Relaxed structures from a DFT study of an O vacancy near the interface of SiO2 on Si0.75Ge0.25(001) strained to Si

They can include metastable forms and reference structures, such as a clean host or a free molecule. Learned potentials proposed many of the starting structures, and made any amorphous part.

A reaction's end (Ge20H8O69Si113), relaxed in r2SCAN:
210
Lattice="10.8886 0 0 0 10.8886 0 0.5327 0.1803 30.2467" pbc="T T T"
O 8.336 2.72 0.247
O 2.823 8.211 0.15
Si 4.424 4.122 0.631
Si 1.667 7.113 0.594
Si 3.944 9.332 0.632
Si 1.302 1.298 0.711
Si 9.161 9.117 0.748
Si 7.262 1.573 0.766
Si 9.448 3.793 0.834
Si 7.467 7.394 0.759
Si 2.827 5.424 1.838
Si 5.593 8.217 1.942
Si 2.839 0.055 1.975
Si 8.332 5.539 1.969
Si 0.109 8.214 1.97
Si 5.696 2.78 2.056
Si 8.306 10.861 2.098
Si 0.056 2.622 2.174
Si 4.226 1.419 3.331
Si 1.514 4.085 3.317
Si 4.213 6.788 3.257
Si 1.479 9.57 3.345
Si 7.009 4.166 3.399
Si 9.71 6.821 3.38
Si 6.863 9.565 3.41
Si 9.623 1.294 3.52
Si 2.887 2.777 4.717
Ge 5.542 5.461 4.746
Si 2.88 8.187 4.652
Si 8.306 8.203 4.716
Ge 5.52 0.037 4.793
Si 8.321 2.772 4.781
Ge 0.152 5.426 4.762
Ge 0.132 10.836 4.844
Ge 1.545 6.854 6.132
Ge 6.951 6.856 6.148
Si 4.161 9.516 6.141
Ge 1.526 1.412 6.154
Ge 6.94 1.429 6.18
Si 4.201 4.097 6.167
Si 9.671 4.076 6.181
Si 9.617 9.496 6.198
Si 8.31 5.446 7.524
Si 2.878 5.472 7.547
Si 5.548 8.21 7.53
Si 11.012 8.171 7.539
Si 2.85 10.889 7.535
Si 0.133 2.743 7.561
Si 5.56 2.773 7.561
Si 8.299 10.908 7.554
Si 4.187 1.397 8.877
Si 9.644 1.393 8.928
Si 1.519 4.093 8.892
Si 6.963 4.102 8.914
Si 9.656 6.806 8.886
Si 4.212 6.854 8.925
Si 1.485 9.533 8.898
Si 6.915 9.555 8.895
Si 8.294 8.18 10.215
Si 2.888 2.769 10.268
Si 8.315 2.771 10.317
Ge 11.008 5.417 10.278
Ge 5.58 5.456 10.303
Si 2.854 8.223 10.296
Ge 5.518 10.92 10.277
Ge 11.002 10.883 10.305
Si 9.591 9.49 11.638
Ge 1.537 1.412 11.678
Ge 6.878 1.438 11.699
Si 4.216 4.091 11.707
Si 9.68 4.087 11.742
Ge 1.515 6.801 11.685
Ge 6.984 6.854 11.704
Si 4.163 9.59 11.716
Si 10.93 8.12 12.998
Si 5.547 8.229 13.017
Si 8.212 10.843 12.968
Si 2.856 0.081 13.147
Si 11.075 2.743 13.097
Si 2.914 5.452 13.095
Si 8.347 5.466 13.114
Si 5.535 2.805 13.172
Si 9.587 1.306 14.235
Si 1.394 9.488 14.274
Si 4.268 6.884 14.415
Si 6.876 9.544 14.413
Si 1.611 4.073 14.489
Si 6.973 4.163 14.498
Si 9.664 6.83 14.524
Si 4.186 1.472 14.611
Si 2.783 8.24 15.644
Si 10.831 10.741 15.569
Si 8.353 2.669 15.677
Si 8.252 8.249 15.803
Ge 11.117 5.437 15.853
Ge 5.697 5.642 15.897
Ge 5.576 10.92 15.891
Si 3.091 3.019 16.106
O 1.005 0.889 16.275
Si 10.025 3.651 16.979
Si 7.24 1.217 17.136
Si 1.854 6.678 17.089
Si 3.939 9.642 17.084
Si 9.353 9.799 17.12
Si 0.686 1.975 17.422
Ge 6.898 7.179 17.436
O 2.218 2.544 17.503
Si 4.276 4.58 17.453
O 3.236 5.917 17.478
O 8.324 10.977 17.679
H 3.03 10.587 17.793
H 9.564 3.978 18.343
O 6.618 2.132 18.353
O 1.091 7.262 18.411
O 9.949 9 18.433
Si 5.316 8.539 18.571
O 11.099 1.19 18.756
H 2.591 3.439 18.77
Si 6.071 3.593 18.877
O 3.077 4.216 19.138
O 7.393 4.546 19.136
O 9.556 6.422 19.126
Si 10.6 7.679 19.135
Si 7.958 6.077 19.332
O 5.957 9.802 19.438
O 4.741 7.497 19.723
H 3.541 3.908 19.925
Si 10.844 1.189 20.346
O 5.411 3.306 20.354
O 11.007 8.093 20.647
O 9.26 1.113 20.718
O 4.695 0.805 20.905
O 0.606 2.55 20.911
O 7.744 6.402 20.931
Si 5.622 10.372 20.918
O 0.653 10.738 20.946
Si 4.521 7.649 21.325
Si 4.681 2.331 21.424
O 3.143 2.8 21.506
Si 10.911 9.391 21.601
O 7.001 10.8 21.621
O 1.538 4.892 21.697
O 3.008 7.189 21.667
O 4.821 9.201 21.717
Si 8.559 0.182 21.859
Si 1.639 3.273 21.912
O 9.334 9.652 21.885
O 5.513 6.702 22.175
Si 7.023 6.164 22.367
Si 2.316 6.026 22.554
O 7.025 4.595 22.807
O 5.405 2.498 22.852
O 0.799 9.128 22.984
O 8.743 0.916 23.277
O 3.485 5.213 23.321
O 1.239 2.809 23.399
O 7.696 7.001 23.583
O 1.368 6.674 23.682
Si 6.284 3.511 23.765
H 1.698 3.19 24.155
Si 0.674 8.047 24.176
O 10.028 7.724 24.467
O 7.286 2.6 24.641
Si 8.12 1.214 24.727
O 5.35 4.3 24.826
Si 3.949 5.093 24.855
Si 8.58 7.232 24.92
O 7.183 10.841 25.172
O 2.768 4.216 25.547
O 4.115 6.552 25.52
O 1.355 8.625 25.502
O 9.361 1.436 25.737
O 8.703 5.826 25.734
O 7.976 8.395 25.884
O 5.453 8.838 25.94
H 2.852 10.583 26.079
Si 6.893 9.573 26.154
O 0.785 2.714 26.392
Si 4.568 7.652 26.626
Si 2.156 9.427 26.654
Si 10.18 2.246 26.864
Si 2.064 3.585 26.858
O 9.368 3.618 27.193
Si 8.983 5.199 27.204
O 3.255 8.368 27.252
O 3.145 2.627 27.573
O 5.317 4.165 27.636
O 5.428 6.842 27.745
O 6.938 10.178 27.662
O 1.663 4.798 27.836
O 1.114 9.958 27.776
O 10.211 6.039 27.88
O 5.402 1.459 27.958
O 10.377 1.202 28.094
O 7.63 5.371 28.066
Si 4.6 2.832 28.243
Si 6.045 5.457 28.325
Si 6.17 0.244 28.723
Si 0.591 5.555 28.778
Si 11.05 10.781 28.795
O 9.939 9.77 29.415
O 1.378 6.766 29.505
O 5.104 10.22 29.536
H 7.717 7.341 29.57
O 7.236 0.947 29.705
O 4.452 3.128 29.829
O 10.905 4.488 29.837
O 5.778 5.381 29.928
H 2.365 2.44 29.987
O 1 0.364 30.089

A reaction's end (Ge20H8O69Si113), relaxed in r2SCAN:
210
Lattice="10.8886 0 0 0 10.8886 0 0.5327 0.1803 30.2467" pbc="T T T"
O 8.342 2.71 0.247
O 2.827 8.2 0.15
Si 4.413 4.122 0.634
Si 1.668 7.106 0.595
Si 3.948 9.323 0.627
Si 1.294 1.285 0.707
Si 9.158 9.108 0.749
Si 7.261 1.568 0.757
Si 9.456 3.782 0.833
Si 7.469 7.382 0.762
Si 2.824 5.42 1.847
Si 5.595 8.208 1.941
Si 2.837 0.043 1.969
Si 5.696 2.775 2.049
Si 8.338 5.527 1.968
Si 0.111 8.208 1.969
Si 8.304 10.855 2.094
Si 0.062 2.613 2.176
Si 4.23 1.408 3.322
Si 1.518 4.074 3.32
Si 4.22 6.779 3.259
Si 1.487 9.557 3.347
Si 7.016 4.153 3.397
Si 9.718 6.809 3.378
Si 6.868 9.554 3.408
Si 9.629 1.281 3.517
Si 2.896 2.764 4.713
Ge 5.552 5.45 4.745
Si 2.89 8.175 4.656
Si 8.315 8.192 4.712
Si 8.33 2.76 4.78
Ge 0.159 5.415 4.762
Ge 0.141 10.826 4.843
Ge 5.526 10.916 4.788
Ge 1.558 6.835 6.133
Ge 6.964 6.843 6.148
Si 4.176 9.504 6.141
Ge 1.539 1.399 6.154
Ge 6.952 1.411 6.176
Si 4.214 4.08 6.163
Si 9.682 4.062 6.181
Si 9.63 9.48 6.195
Si 2.892 5.449 7.547
Si 8.325 5.433 7.523
Si 0.138 8.155 7.534
Si 5.565 8.199 7.532
Si 2.867 10.876 7.534
Si 0.148 2.731 7.563
Si 5.575 2.757 7.555
Si 8.313 10.891 7.552
Si 4.21 1.379 8.876
Si 9.661 1.375 8.924
Si 1.538 4.072 8.903
Si 6.978 4.085 8.905
Si 4.229 6.835 8.917
Si 9.676 6.791 8.885
Si 1.503 9.515 8.891
Si 6.938 9.539 8.902
Si 8.321 8.164 10.223
Si 2.91 2.738 10.276
Si 8.332 2.756 10.307
Ge 5.599 5.439 10.293
Ge 11.03 5.41 10.283
Si 2.872 8.202 10.286
Ge 5.544 10.909 10.284
Ge 11.023 10.862 10.297
Si 9.626 9.474 11.645
Ge 1.566 1.364 11.685
Ge 6.909 1.429 11.706
Si 4.24 4.076 11.7
Si 9.699 4.067 11.729
Ge 1.535 6.798 11.693
Ge 7.007 6.827 11.699
Si 4.186 9.561 11.703
Si 10.964 8.118 13.029
Si 5.574 8.21 13.006
Si 8.252 10.832 12.967
Si 11.101 2.72 13.067
Si 2.934 5.433 13.085
Si 8.373 5.445 13.111
Si 5.557 2.798 13.172
Si 2.878 10.901 13.159
Si 9.649 1.284 14.229
Si 4.291 6.865 14.406
Si 1.444 9.427 14.363
Si 6.913 9.521 14.391
Si 1.624 4.045 14.457
Si 7.01 4.146 14.508
Si 9.683 6.813 14.527
Si 4.206 1.429 14.572
Si 10.909 10.77 15.609
Si 8.415 2.648 15.662
Si 2.839 8.141 15.744
Ge 11.132 5.401 15.836
Si 8.286 8.251 15.801
Ge 5.618 10.905 15.847
Ge 5.787 5.72 15.886
Si 3.102 2.969 16.038
O 1.057 0.936 16.321
Si 10.057 3.64 16.995
Si 7.283 1.195 17.09
Si 3.971 9.677 17.071
Si 9.405 9.798 17.108
Si 1.879 6.518 17.16
Si 4.376 4.495 17.254
Si 0.792 2.042 17.476
O 2.308 2.645 17.502
Ge 6.901 7.268 17.481
O 3.116 5.556 17.704
H 3.027 10.641 17.699
O 8.355 10.958 17.671
O 6.623 2.147 18.24
H 9.544 4.005 18.331
O 10.019 8.959 18.384
O 1.107 7.133 18.467
Si 5.331 8.68 18.62
O 11.185 1.255 18.8
Si 6.033 3.555 18.849
O 7.316 4.575 19.053
O 9.53 6.412 19.133
Si 10.608 7.639 19.14
Si 7.923 6.077 19.327
H 3.511 5.765 19.541
O 5.98 9.924 19.491
O 4.669 7.699 19.755
O 4.056 5.312 20.196
O 5.539 3.124 20.325
Si 10.835 1.248 20.373
H 3.577 4.499 20.395
O 10.993 8.113 20.639
O 9.238 1.168 20.692
O 7.707 6.372 20.923
O 4.545 0.782 20.98
O 0.52 2.622 20.982
Si 5.594 10.445 20.984
O 0.609 10.777 20.973
O 3.097 2.933 21.262
Si 4.6 2.346 21.365
Si 4.514 7.713 21.379
Si 10.846 9.419 21.583
O 1.52 4.99 21.667
O 6.953 10.983 21.657
Si 8.536 0.243 21.837
O 2.985 7.353 21.781
O 4.894 9.242 21.807
O 9.251 9.677 21.788
Si 1.642 3.364 21.863
O 5.515 6.769 22.217
Si 6.993 6.154 22.367
Si 2.303 6.108 22.56
O 5.204 2.573 22.846
O 6.953 4.58 22.776
O 0.687 9.158 22.989
O 8.799 0.903 23.282
O 3.451 5.259 23.325
O 1.412 2.874 23.375
O 7.729 6.953 23.574
Si 6.189 3.508 23.728
O 1.319 6.705 23.69
H 1.884 3.296 24.102
Si 0.636 8.082 24.187
O 7.194 2.547 24.548
O 10.007 7.752 24.548
Si 8.09 1.207 24.696
O 5.325 4.326 24.831
Si 3.92 5.114 24.855
Si 8.56 7.214 24.937
O 7.177 10.813 25.136
O 2.745 4.213 25.533
O 4.074 6.562 25.542
O 1.366 8.687 25.475
O 9.289 1.481 25.745
O 8.694 5.81 25.753
O 7.908 8.359 25.891
O 5.405 8.857 25.946
Si 6.86 9.57 26.138
H 2.86 10.62 26.127
O 0.749 2.711 26.394
Si 4.533 7.666 26.638
Si 2.147 9.456 26.66
Si 2.031 3.587 26.843
Si 10.143 2.254 26.871
O 9.35 3.627 27.236
Si 8.961 5.204 27.231
O 3.221 8.38 27.269
O 3.115 2.641 27.575
O 5.287 4.178 27.641
O 6.918 10.199 27.639
O 1.631 4.813 27.806
O 5.401 6.858 27.755
O 1.087 9.966 27.776
O 10.179 6.05 27.92
O 5.375 1.469 27.964
O 10.338 1.194 28.089
O 7.601 5.381 28.077
Si 4.571 2.843 28.244
Si 6.015 5.47 28.329
Si 6.156 0.252 28.713
Si 0.579 5.555 28.781
Si 11.021 10.783 28.794
O 9.92 9.761 29.416
O 1.379 6.756 29.51
O 5.105 10.216 29.533
H 7.72 7.331 29.573
O 7.228 0.951 29.694
O 4.43 3.135 29.833
O 10.922 4.473 29.842
O 5.753 5.391 29.934
H 2.362 2.419 29.979
O 0.966 0.367 30.092

A reaction's end (Ge20H8O69Si113), relaxed in r2SCAN:
210
Lattice="10.8886 0 0 0 10.8886 0 0.5327 0.1803 30.2467" pbc="T T T"
O 2.818 8.191 0.163
O 8.332 2.704 0.25
Si 4.395 4.113 0.644
Si 1.665 7.094 0.607
Si 3.933 9.318 0.64
Si 1.278 1.269 0.714
Si 9.138 9.098 0.733
Si 7.248 1.569 0.769
Si 9.451 3.77 0.837
Si 7.449 7.371 0.751
Si 2.811 5.408 1.858
Si 5.58 8.193 1.94
Si 2.817 0.028 1.979
Si 8.318 5.515 1.957
Si 0.087 8.193 1.959
Si 5.673 2.761 2.055
Si 8.285 10.839 2.089
Si 0.045 2.595 2.183
Si 4.209 1.39 3.326
Si 1.496 4.058 3.32
Si 4.203 6.765 3.262
Si 1.459 9.538 3.342
Si 6.994 4.141 3.391
Si 9.693 6.793 3.368
Si 6.848 9.538 3.405
Si 9.607 1.261 3.516
Si 2.865 2.742 4.708
Ge 5.527 5.428 4.744
Si 2.86 8.155 4.65
Si 8.288 8.168 4.705
Si 8.299 2.738 4.772
Ge 0.127 5.394 4.755
Ge 0.112 10.8 4.84
Ge 5.498 10.892 4.786
Ge 1.509 1.374 6.146
Ge 1.524 6.815 6.123
Ge 6.937 6.819 6.142
Si 4.143 9.48 6.136
Ge 6.919 1.391 6.171
Si 9.649 4.038 6.171
Si 4.178 4.056 6.152
Si 9.598 9.454 6.187
Si 5.527 2.728 7.545
Si 10.997 2.699 7.547
Si 2.851 5.422 7.532
Si 8.288 5.401 7.517
Si 10.989 8.127 7.527
Si 5.529 8.168 7.521
Si 2.829 10.847 7.527
Si 8.276 10.859 7.537
Si 4.17 1.344 8.872
Si 9.619 1.341 8.905
Si 1.492 4.042 8.881
Si 6.923 4.056 8.891
Si 4.187 6.802 8.899
Si 9.637 6.761 8.876
Si 1.461 9.488 8.883
Si 6.902 9.505 8.887
Si 8.276 8.128 10.212
Si 2.86 2.711 10.254
Si 8.259 2.701 10.274
Ge 5.551 5.414 10.286
Ge 10.979 5.366 10.267
Si 2.833 8.166 10.265
Ge 10.972 10.83 10.287
Ge 5.505 10.863 10.272
Si 9.574 9.438 11.636
Ge 1.512 1.346 11.662
Ge 6.869 1.365 11.708
Si 4.197 4.032 11.679
Si 9.598 4.027 11.674
Ge 1.499 6.756 11.659
Ge 6.951 6.809 11.697
Si 4.155 9.508 11.688
Si 10.971 2.676 13.001
Si 10.916 8.065 12.986
Si 5.541 8.187 13.042
Si 8.191 10.759 12.998
Si 5.503 2.739 13.149
Si 2.902 5.401 13.056
Si 8.285 5.385 13.087
Si 2.847 10.87 13.101
Si 9.577 1.236 14.236
Si 1.462 4.046 14.32
Si 1.42 9.397 14.269
Si 4.279 6.801 14.419
Si 4.157 1.37 14.545
Si 6.926 4.083 14.508
Si 9.601 6.768 14.46
Si 6.852 9.492 14.492
Si 10.873 10.674 15.54
Si 8.329 2.599 15.674
Si 2.819 8.152 15.659
Si 2.897 2.935 15.797
Ge 11.053 5.412 15.768
Si 8.235 8.114 15.838
Ge 5.75 5.614 15.973
Ge 5.564 10.933 15.972
O 1.019 0.782 16.327
Si 10.036 3.601 16.888
Si 4.025 4.496 17.031
Si 1.771 6.61 17.05
Si 4 9.527 17.115
Si 9.426 9.662 17.058
Si 7.353 1.134 17.224
O 2.212 2.61 17.331
Si 0.722 1.962 17.393
O 2.931 5.594 17.573
Ge 7.031 7.004 17.612
O 8.401 10.826 17.596
H 6.521 4.201 17.934
H 3.072 10.392 17.901
H 9.612 4.007 18.235
O 4.425 3.583 18.34
O 1.174 7.301 18.392
O 10.032 8.984 18.422
O 7.13 1.921 18.647
Si 5.435 8.493 18.621
H 3.641 3.149 18.704
O 11.17 1.239 18.77
Si 6.842 3.452 19.14
Si 10.761 7.768 19.205
O 9.777 6.49 19.369
O 6.022 9.841 19.396
Si 8.245 6 19.589
O 8.1 4.379 19.677
O 4.812 7.544 19.813
Si 10.965 1.351 20.365
O 5.918 3.337 20.459
O 0.369 8.3 20.645
O 4.797 0.942 20.806
O 9.39 1.3 20.778
O 0.749 2.743 20.796
Si 5.712 10.499 20.852
O 0.786 10.938 21.039
O 3.343 3.082 21.066
O 7.81 6.533 21.071
Si 4.828 2.492 21.29
Si 4.604 7.793 21.404
O 7.105 10.94 21.518
O 1.68 5.073 21.58
Si 11.04 9.564 21.625
Si 1.885 3.452 21.692
O 4.931 9.357 21.712
Si 8.652 0.299 21.831
O 3.083 7.397 21.772
O 9.437 9.772 21.791
O 5.565 6.851 22.291
Si 2.371 6.172 22.547
Si 7.053 6.258 22.482
O 5.279 2.638 22.842
O 7.014 4.685 22.893
O 0.818 9.267 23.056
O 1.674 2.867 23.179
O 8.771 0.932 23.304
O 3.502 5.331 23.346
O 1.336 6.759 23.631
O 7.738 7.081 23.692
Si 6.228 3.567 23.775
H 2.076 3.283 23.948
Si 0.705 8.134 24.2
O 7.213 2.59 24.601
O 10.069 7.83 24.559
Si 8.081 1.228 24.723
O 5.327 4.347 24.873
Si 3.929 5.144 24.883
Si 8.634 7.299 25.014
O 7.162 10.839 25.161
O 2.737 4.228 25.51
O 1.455 8.65 25.515
O 4.061 6.575 25.604
O 9.286 1.472 25.772
O 8.762 5.875 25.792
O 5.47 8.825 25.948
O 8.012 8.441 25.988
H 2.872 10.652 26.15
Si 6.89 9.594 26.174
O 0.75 2.699 26.353
Si 4.568 7.679 26.677
Si 2.189 9.473 26.694
Si 2.018 3.59 26.811
Si 10.155 2.257 26.874
O 9.382 3.643 27.234
Si 8.979 5.218 27.256
O 3.29 8.438 27.323
O 3.099 2.653 27.557
O 5.269 4.187 27.656
O 6.902 10.223 27.669
O 1.596 4.808 27.776
O 5.425 6.864 27.794
O 1.099 9.967 27.789
O 5.344 1.478 27.978
O 10.166 6.063 27.99
O 10.366 1.208 28.1
O 7.599 5.355 28.075
Si 4.543 2.854 28.248
Si 6.02 5.462 28.349
Si 6.127 0.27 28.734
Si 0.584 5.539 28.798
Si 11.021 10.779 28.8
O 9.904 9.759 29.401
O 1.407 6.731 29.512
H 7.693 7.325 29.563
O 5.082 10.228 29.552
O 7.203 0.969 29.705
O 4.387 3.146 29.835
O 10.946 4.447 29.86
H 2.337 2.389 29.97
O 5.764 5.37 29.954
O 0.947 0.339 30.118

A reaction's end (Ge20H8O69Si113), relaxed in r2SCAN:
210
Lattice="10.8886 0 0 0 10.8886 0 0.5327 0.1803 30.2467" pbc="T T T"
O 8.34 2.709 0.247
O 2.826 8.199 0.151
Si 4.411 4.12 0.637
Si 1.667 7.105 0.595
Si 3.946 9.322 0.627
Si 1.294 1.285 0.707
Si 7.26 1.567 0.758
Si 9.454 3.782 0.833
Si 7.468 7.382 0.762
Si 9.157 9.108 0.75
Si 2.823 5.418 1.848
Si 5.594 8.208 1.94
Si 2.837 0.042 1.969
Si 8.336 5.527 1.968
Si 0.111 8.207 1.969
Si 5.695 2.774 2.05
Si 8.303 10.854 2.094
Si 0.061 2.613 2.176
Si 4.229 1.407 3.323
Si 1.516 4.073 3.321
Si 4.219 6.778 3.259
Si 1.486 9.556 3.347
Si 7.015 4.152 3.397
Si 9.716 6.808 3.378
Si 6.867 9.553 3.408
Si 9.628 1.281 3.517
Si 2.895 2.764 4.713
Ge 5.551 5.45 4.745
Si 2.889 8.175 4.656
Si 8.314 8.191 4.712
Si 8.329 2.759 4.78
Ge 0.158 5.414 4.762
Ge 0.14 10.826 4.843
Ge 5.525 10.915 4.788
Ge 1.557 6.835 6.133
Ge 6.963 6.843 6.147
Si 4.175 9.503 6.141
Ge 1.538 1.399 6.154
Ge 6.951 1.411 6.176
Si 4.213 4.079 6.162
Si 9.682 4.061 6.181
Si 9.629 9.48 6.195
Si 2.892 5.449 7.547
Si 8.325 5.433 7.522
Si 0.137 8.155 7.534
Si 5.565 8.199 7.532
Si 2.866 10.876 7.533
Si 0.148 2.731 7.563
Si 5.574 2.757 7.555
Si 8.313 10.891 7.551
Si 4.21 1.379 8.876
Si 9.661 1.375 8.923
Si 1.537 4.072 8.903
Si 6.978 4.085 8.905
Si 4.228 6.834 8.917
Si 9.675 6.791 8.885
Si 1.502 9.514 8.89
Si 6.938 9.539 8.902
Si 8.321 8.164 10.222
Si 2.91 2.738 10.276
Si 8.332 2.756 10.306
Ge 5.599 5.438 10.293
Ge 11.03 5.41 10.282
Si 2.872 8.202 10.285
Ge 5.544 10.909 10.283
Ge 11.023 10.863 10.296
Si 9.626 9.474 11.644
Ge 1.566 1.364 11.684
Ge 6.909 1.43 11.705
Si 4.24 4.076 11.699
Si 9.699 4.067 11.729
Ge 1.535 6.798 11.692
Ge 7.007 6.827 11.698
Si 4.186 9.561 11.702
Si 10.964 8.119 13.028
Si 5.575 8.21 13.005
Si 8.253 10.833 12.966
Si 11.101 2.72 13.066
Si 2.935 5.434 13.084
Si 8.373 5.445 13.11
Si 5.557 2.798 13.171
Si 2.879 10.902 13.158
Si 9.649 1.284 14.228
Si 4.292 6.865 14.404
Si 1.445 9.428 14.362
Si 6.913 9.522 14.389
Si 1.625 4.045 14.456
Si 7.011 4.147 14.507
Si 9.684 6.812 14.526
Si 4.207 1.43 14.571
Si 10.909 10.77 15.608
Si 8.416 2.648 15.662
Si 2.84 8.142 15.743
Ge 11.132 5.401 15.835
Si 8.287 8.252 15.799
Ge 5.618 10.905 15.846
Ge 5.788 5.721 15.885
Si 3.103 2.97 16.036
O 1.056 0.935 16.323
Si 10.058 3.64 16.995
Si 7.284 1.195 17.089
Si 3.972 9.677 17.07
Si 9.406 9.799 17.105
Si 1.881 6.518 17.158
Si 4.378 4.495 17.253
Si 0.793 2.042 17.477
O 2.309 2.645 17.5
Ge 6.901 7.27 17.479
O 3.118 5.557 17.704
H 3.027 10.641 17.698
O 8.356 10.958 17.67
O 6.623 2.147 18.238
H 9.547 4.005 18.331
O 10.021 8.959 18.381
O 1.109 7.134 18.465
Si 5.332 8.681 18.62
O 11.187 1.26 18.804
Si 6.035 3.556 18.846
O 7.319 4.576 19.047
O 9.53 6.413 19.128
Si 10.609 7.639 19.137
Si 7.924 6.077 19.323
H 3.508 5.764 19.54
O 5.981 9.926 19.489
O 4.672 7.701 19.755
O 4.055 5.32 20.2
O 5.543 3.129 20.323
Si 10.835 1.25 20.377
H 3.581 4.505 20.405
O 10.994 8.112 20.636
O 9.238 1.172 20.694
O 7.709 6.37 20.919
O 4.543 0.787 20.973
O 0.521 2.623 20.988
Si 5.592 10.45 20.981
O 0.606 10.777 20.974
O 3.099 2.939 21.255
Si 4.602 2.35 21.361
Si 4.517 7.716 21.379
Si 10.839 9.417 21.58
O 1.521 4.99 21.677
O 6.95 10.99 21.656
Si 8.533 0.243 21.834
O 2.989 7.354 21.784
O 4.891 9.248 21.805
O 9.243 9.675 21.774
Si 1.647 3.364 21.865
O 5.523 6.779 22.219
Si 6.999 6.158 22.366
Si 2.308 6.11 22.564
O 5.204 2.575 22.842
O 6.952 4.585 22.779
O 0.671 9.156 22.989
O 8.802 0.891 23.284
O 3.457 5.262 23.329
O 1.428 2.864 23.376
O 7.748 6.955 23.567
Si 6.189 3.508 23.727
O 1.325 6.711 23.694
H 1.894 3.293 24.103
Si 0.639 8.085 24.191
O 7.199 2.546 24.539
O 10.019 7.745 24.576
Si 8.091 1.204 24.694
O 5.325 4.319 24.834
Si 3.923 5.111 24.859
Si 8.563 7.213 24.94
O 7.172 10.815 25.138
O 2.745 4.211 25.534
O 4.078 6.557 25.55
O 1.383 8.704 25.465
O 9.289 1.48 25.744
O 8.681 5.808 25.756
O 7.905 8.36 25.886
O 5.402 8.857 25.949
Si 6.857 9.57 26.139
H 2.874 10.627 26.147
O 0.749 2.709 26.395
Si 4.534 7.664 26.643
Si 2.153 9.46 26.665
Si 2.03 3.585 26.845
Si 10.142 2.252 26.87
O 9.348 3.624 27.234
Si 8.958 5.202 27.233
O 3.221 8.376 27.274
O 3.115 2.639 27.576
O 5.285 4.179 27.644
O 6.918 10.198 27.639
O 1.63 4.811 27.807
O 5.404 6.859 27.76
O 1.085 9.962 27.776
O 10.179 6.048 27.916
O 5.375 1.469 27.965
O 10.338 1.192 28.088
O 7.601 5.376 28.086
Si 4.57 2.842 28.245
Si 6.015 5.469 28.333
Si 6.155 0.251 28.713
Si 0.578 5.554 28.78
Si 11.021 10.781 28.794
O 9.919 9.761 29.417
O 1.377 6.755 29.51
O 5.103 10.216 29.532
H 7.719 7.332 29.573
O 7.227 0.948 29.696
O 4.429 3.134 29.834
O 10.919 4.473 29.841
O 5.752 5.39 29.938
H 2.361 2.419 29.98
O 0.967 0.366 30.09
